Relaxed surfaces of NdCaAlO4 (Cmmm)

Miller indices refer to the conventional cell with roughly a = 5.2 Å, b = 12.2 Å, c = 5.2 Å. A slab's termination, or an adsorbate's site, needn't be the most stable one. Unless it was free, the lattice is the bulk crystal's, which may come from another functional.

A (010) slab with H added as an adsorbate (Al8Ca8HNd8O32), relaxed in r2SCAN with the first 28 atoms held:
57
Lattice="5.1949 5.2139 0 -5.1949 5.2139 0 0 0 25.612" pbc="T T F"
O 0 0 6.526
O -2.597 2.607 6.536
O 2.597 2.607 6.536
O 0 5.214 6.526
Nd 0 2.607 6.776
Nd 0 7.821 6.776
Ca -2.597 5.214 6.864
Ca 2.597 5.214 6.864
Al 0 0 8.465
O -1.277 1.321 8.514
O 1.277 1.321 8.514
Al -2.597 2.607 8.503
Al 2.597 2.607 8.503
O -1.277 3.893 8.514
O 1.277 3.893 8.514
Al 0 5.214 8.465
O -1.277 6.535 8.514
O 1.277 6.535 8.514
O -1.277 9.107 8.514
O 1.277 9.107 8.514
Nd 0 2.607 10.248
Nd 0 7.821 10.248
Ca -2.597 5.214 10.255
Ca 2.597 5.214 10.255
O 0 0 10.532
O -2.597 2.607 10.522
O 2.597 2.607 10.522
O 0 5.214 10.532
O -0.001 2.604 12.605
O -2.597 5.218 12.557
O 2.598 5.217 12.586
O 0 7.818 12.605
Ca 2.597 2.645 12.844
Ca 2.597 7.781 12.845
Nd 0.029 5.215 12.859
Nd 5.165 5.215 12.859
Al -2.598 5.215 14.392
O -1.28 1.289 14.59
O 1.281 3.923 14.582
Al 2.597 5.213 14.592
O 1.28 6.503 14.589
O -1.281 9.138 14.583
Al 0 2.606 14.665
O -3.892 3.953 14.65
O -1.303 3.954 14.651
O -3.893 6.473 14.656
O -1.303 6.473 14.656
Al 0 7.82 14.665
Ca 2.597 2.621 16.284
Ca 2.597 7.808 16.284
Nd 0.084 5.208 16.385
Nd 5.112 5.208 16.385
O 2.597 5.208 16.536
O 0.002 2.616 16.555
O 0 7.829 16.555
O -2.598 5.206 16.96
H -2.597 5.209 17.93

A (010) slab with H added as an adsorbate (Al8Ca8HNd8O32, net moment 1 μB), relaxed in r2SCAN with the first 28 atoms held:
57
Lattice="5.1949 5.2139 0 -5.1949 5.2139 0 0 0 25.612" pbc="T T F"
O 0 0 6.526
O -2.597 2.607 6.536
O 2.597 2.607 6.536
O 0 5.214 6.526
Nd 0 2.607 6.776
Nd 0 7.821 6.776
Ca -2.597 5.214 6.864
Ca 2.597 5.214 6.864
Al 0 0 8.465
O -1.277 1.321 8.514
O 1.277 1.321 8.514
Al -2.597 2.607 8.503
Al 2.597 2.607 8.503
O -1.277 3.893 8.514
O 1.277 3.893 8.514
Al 0 5.214 8.465
O -1.277 6.535 8.514
O 1.277 6.535 8.514
O -1.277 9.107 8.514
O 1.277 9.107 8.514
Nd 0 2.607 10.248
Nd 0 7.821 10.248
Ca -2.597 5.214 10.255
Ca 2.597 5.214 10.255
O 0 0 10.532
O -2.597 2.607 10.522
O 2.597 2.607 10.522
O 0 5.214 10.532
O -0.031 2.57 12.582
O -2.55 5.272 12.578
O 2.62 5.259 12.575
O -0.038 7.767 12.588
Nd 0.007 5.218 12.876
Nd 5.173 5.232 12.869
Ca -2.587 7.825 12.857
Ca 2.609 7.781 12.862
O -3.88 3.918 14.522
O 1.316 3.886 14.501
Al -2.592 5.213 14.474
O -1.273 3.953 14.627
Al 2.59 5.207 14.574
O -3.925 6.456 14.635
O 1.268 6.484 14.599
O 3.899 6.512 14.629
O -1.264 9.154 14.556
Al 0.006 2.604 14.666
O -1.309 6.494 14.723
Al 0 7.815 14.65
Ca 2.579 2.643 16.284
Ca 2.552 7.819 16.262
Nd 5.109 5.149 16.362
Nd 0.108 5.155 16.424
O 2.562 5.146 16.539
O 0.061 7.956 16.532
O 0.065 2.684 16.555
O -2.808 5.025 16.732
H -2.4 5.28 17.602
